Relaxed structures from a DFT study of the asymmetric 61.9° grain boundary (1 -5 5)/(-7 -1 1) (Σ17) in CsCl-type RuAl

They can include metastable forms and reference structures, such as a clean host or a free molecule. Learned potentials proposed many of the starting structures, and made any amorphous part.

A form of the boundary (142 Al and 142 Ru atoms), relaxed in r2SCAN:
284
Lattice="8.4373 0 0.0046 2.1093 15.0636 0.0018 -2.1218 0.2091 30.3863" pbc="T T T"
Al 7.379 7.535 0.007
Ru 5.273 9 0.162
Ru 9.493 8.988 0.17
Al 3.163 10.46 0.287
Al 7.383 10.459 0.303
Ru 5.275 11.921 0.53
Ru 9.488 11.913 0.541
Al 3.163 13.398 0.742
Al 7.382 13.399 0.745
Ru 5.276 14.948 1.028
Ru 9.491 14.946 1.026
Al 1.055 1.396 1.276
Al 5.274 1.387 1.283
Ru 3.165 2.81 1.615
Ru 7.382 2.806 1.615
Al 1.052 4.269 1.757
Al 5.276 4.269 1.772
Ru 3.159 5.74 1.975
Ru 7.389 5.746 1.982
Al 5.274 7.23 2.106
Al 1.055 7.242 2.155
Ru 3.157 8.706 2.275
Ru 7.391 8.713 2.289
Al 5.275 10.165 2.431
Al 9.495 10.158 2.485
Ru 3.17 11.607 2.555
Ru 7.38 11.613 2.571
Al 5.271 13.158 2.728
Al 9.495 13.154 2.734
Ru 3.164 14.678 3.027
Ru 7.383 14.666 3.031
Al 3.164 1.034 3.483
Al 7.382 1.035 3.488
Ru 1.057 2.499 3.731
Ru 5.273 2.487 3.733
Al 3.171 3.944 4.025
Al 7.376 3.944 4.024
Ru 1.056 5.415 4.039
Ru 5.274 5.43 4.042
Al 3.166 6.944 4.189
Al 7.388 6.951 4.201
Ru 5.276 8.486 4.368
Ru 1.065 8.502 4.522
Al 3.15 9.958 4.53
Al 7.404 9.969 4.56
Al 3.173 12.869 4.576
Al 7.377 12.877 4.626
Ru 5.267 11.472 4.701
Ru 9.499 11.539 4.693
Ru 5.258 14.119 5.157
Ru 9.502 14.133 5.168
Al 1.055 0.589 5.379
Al 5.27 0.555 5.395
Al 1.055 3.7 5.986
Al 5.272 3.704 5.971
Ru 3.168 2.022 6.145
Ru 7.378 2.032 6.147
Al 1.051 6.588 6.087
Al 5.273 6.671 6.088
Ru 3.18 5.259 6.43
Ru 7.365 5.253 6.417
Ru 3.272 8.264 6.437
Ru 7.276 8.253 6.451
Ru 5.292 10.192 6.637
Al 0.978 10.249 6.665
Ru 7.347 12.445 6.964
Al 3.191 12.409 7.125
Al 5.311 14.645 7.507
Al 9.461 14.66 7.514
Al 1.053 1.581 7.931
Al 5.274 1.588 7.934
Ru 1.064 8.17 7.85
Ru 5.279 8.144 8.038
Ru 3.212 10.098 8.171
Ru 7.315 10.12 8.183
Al 3.166 3.551 8.264
Al 7.382 3.552 8.262
Ru 9.456 12.165 8.405
Ru 5.31 12.178 8.453
Al 5.275 5.58 8.633
Al 1.055 5.671 8.673
Ru 3.172 14.227 8.886
Ru 7.377 14.208 8.897
Ru 3.171 1.278 9.28
Ru 7.374 1.279 9.287
Al 3.115 7.724 9.261
Al 7.446 7.705 9.25
Ru 1.054 3.35 9.743
Al 1.06 9.905 9.692
Al 5.26 9.964 9.741
Ru 5.275 3.333 9.764
Al 3.158 11.926 10.042
Al 7.391 11.927 10.036
Ru 3.169 5.358 10.064
Ru 7.379 5.352 10.07
Al 5.271 14.005 10.394
Al 9.496 13.978 10.365
Ru 1.057 7.462 10.608
Ru 5.281 7.467 10.568
Al 1.056 0.977 10.77
Al 5.272 0.975 10.8
Ru 3.16 9.555 11.073
Ru 7.385 9.556 11.052
Al 3.161 3.038 11.202
Al 7.387 3.036 11.208
Ru 1.053 11.655 11.467
Ru 5.274 11.676 11.486
Al 1.056 5.125 11.622
Al 5.274 5.128 11.623
Ru 3.161 13.71 11.863
Ru 7.386 13.703 11.861
Al 3.17 7.159 12.056
Al 7.387 7.159 12.055
Ru 3.161 0.703 12.264
Ru 7.388 0.693 12.258
Al 1.055 9.26 12.505
Al 5.274 9.262 12.503
Ru 1.056 2.756 12.669
Ru 5.274 2.759 12.68
Al 3.16 11.342 12.925
Al 7.387 11.332 12.926
Ru 3.168 4.817 13.077
Ru 7.381 4.819 13.082
Al 1.059 13.41 13.329
Al 5.27 13.421 13.337
Ru 1.057 6.893 13.521
Ru 5.278 6.896 13.521
Al 1.055 0.404 13.731
Al 5.275 0.402 13.727
Ru 3.168 8.959 13.949
Ru 7.381 8.957 13.947
Al 3.164 2.466 14.138
Al 7.387 2.462 14.132
Ru 1.055 11.038 14.377
Ru 5.275 11.039 14.374
Al 1.057 4.53 14.549
Al 5.275 4.533 14.553
Ru 3.163 13.107 14.791
Ru 7.386 13.105 14.79
Al 3.165 6.59 14.971
Al 7.387 6.593 14.977
Ru -1.053 0.105 15.194
Ru 3.166 0.105 15.194
Al 1.054 8.681 15.411
Al 5.276 8.684 15.417
Ru 1.055 2.169 15.598
Ru 5.278 2.167 15.596
Al 3.167 10.741 15.834
Al 7.384 10.744 15.839
Ru 3.166 4.236 16.013
Ru 7.386 4.236 16.01
Al 5.278 12.808 16.249
Al 1.054 12.812 16.255
Ru 1.06 6.317 16.441
Ru 5.273 6.315 16.439
Al 3.166 14.872 16.661
Al 7.386 14.87 16.656
Ru 3.164 8.378 16.867
Ru 7.384 8.382 16.867
Al 3.171 1.854 17.05
Al 7.382 1.864 17.058
Ru 1.06 10.455 17.305
Ru 5.274 10.457 17.31
Al 1.054 3.942 17.461
Al 5.281 3.932 17.463
Ru 3.168 12.515 17.707
Ru 7.385 12.518 17.718
Al 3.168 6.012 17.885
Al 7.387 6.014 17.883
Ru 1.053 14.581 18.13
Ru 5.28 14.572 18.123
Al 1.055 8.116 18.332
Al 5.271 8.115 18.331
Ru 1.055 1.571 18.526
Ru 5.28 1.564 18.524
Al 3.167 10.146 18.764
Al 7.385 10.149 18.765
Ru 3.167 3.598 18.901
Ru 7.388 3.619 18.921
Al 1.054 12.238 19.179
Al 5.28 12.236 19.186
Ru 1.057 5.718 19.336
Ru 5.281 5.719 19.315
Al 3.169 14.299 19.587
Al 7.386 14.297 19.617
Ru 3.161 7.807 19.819
Ru 7.384 7.812 19.78
Al -1.055 1.296 20.022
Al 3.171 1.269 19.993
Al 5.284 3.348 20.345
Ru 1.062 9.922 20.318
Ru 5.272 9.916 20.323
Al 1.05 3.347 20.351
Al 3.181 5.311 20.647
Ru 3.166 11.941 20.623
Ru 7.387 11.924 20.645
Al 7.381 5.369 20.695
Al 0.995 7.569 21.137
Al 5.326 7.55 21.127
Ru 1.067 13.995 21.101
Ru 5.27 13.996 21.107
Ru 5.269 1.048 21.502
Ru 1.065 1.066 21.49
Al 7.386 9.603 21.714
Al 3.167 9.694 21.754
Ru 3.131 3.096 21.934
Ru -1.015 3.109 21.982
Al 1.059 11.722 22.126
Al 5.275 11.723 22.124
Ru 1.126 5.154 22.204
Ru 5.23 5.176 22.217
Ru 3.162 7.13 22.349
Ru 7.377 7.104 22.537
Al 3.167 13.687 22.454
Al 7.389 13.694 22.456
Al -1.02 0.614 22.873
Al 3.13 0.629 22.881
Al 5.25 2.865 23.263
Ru 1.094 2.829 23.423
Al -0.974 5.025 23.718
Ru 3.15 5.082 23.75
Ru 1.165 7.022 23.936
Ru 5.169 7.01 23.95
Ru 1.077 10.021 23.97
Ru 5.261 10.015 23.958
Ru 1.064 13.242 24.241
Ru 5.274 13.252 24.242
Al 3.168 8.603 24.3
Al 7.391 8.686 24.3
Al 3.169 11.57 24.416
Al 7.386 11.574 24.401
Al 3.171 14.719 24.992
Al 7.386 14.685 25.009
Ru -1.061 1.141 25.219
Ru 3.183 1.155 25.23
Ru -1.058 3.735 25.694
Ru 3.174 3.802 25.686
Al 1.064 2.397 25.762
Al 5.268 2.405 25.811
Al 1.038 5.305 25.827
Al 5.291 5.316 25.858
Ru 7.377 6.772 25.866
Ru 3.165 6.788 26.02
Al 1.054 8.323 26.186
Al 5.275 8.33 26.198
Ru 3.167 9.844 26.346
Ru 7.385 9.859 26.348
Al 1.065 11.33 26.364
Al 5.27 11.33 26.362
Ru 3.169 12.787 26.654
Ru 7.385 12.775 26.656
Al 1.059 14.24 26.9
Al 5.277 14.24 26.905
Ru 1.058 0.609 27.357
Ru 5.277 0.596 27.36
Al -1.054 2.12 27.653
Al 3.17 2.116 27.659
Ru 1.061 3.661 27.816
Ru 5.272 3.667 27.833
Al -1.053 5.116 27.902
Al 3.166 5.109 27.956
Ru 1.05 6.561 28.098
Ru 5.284 6.568 28.112
Al 7.386 8.032 28.233
Al 3.167 8.044 28.281
Ru 1.052 9.528 28.405
Ru 5.282 9.534 28.412
Al 3.165 11.005 28.616
Al 7.389 11.005 28.63
Ru 1.059 12.468 28.772
Ru 5.276 12.464 28.773
Al 3.168 13.887 29.105
Al 7.386 13.878 29.112
Ru -1.05 0.328 29.362
Ru 3.165 0.326 29.36
Al 1.059 1.875 29.642
Al 5.278 1.876 29.645
Ru -1.047 3.361 29.846
Ru 3.166 3.353 29.857
Al 1.058 4.815 30.085
Al 5.278 4.814 30.1
Ru -1.052 6.286 30.218
Ru 3.169 6.274 30.225
Al 1.063 7.739 30.381
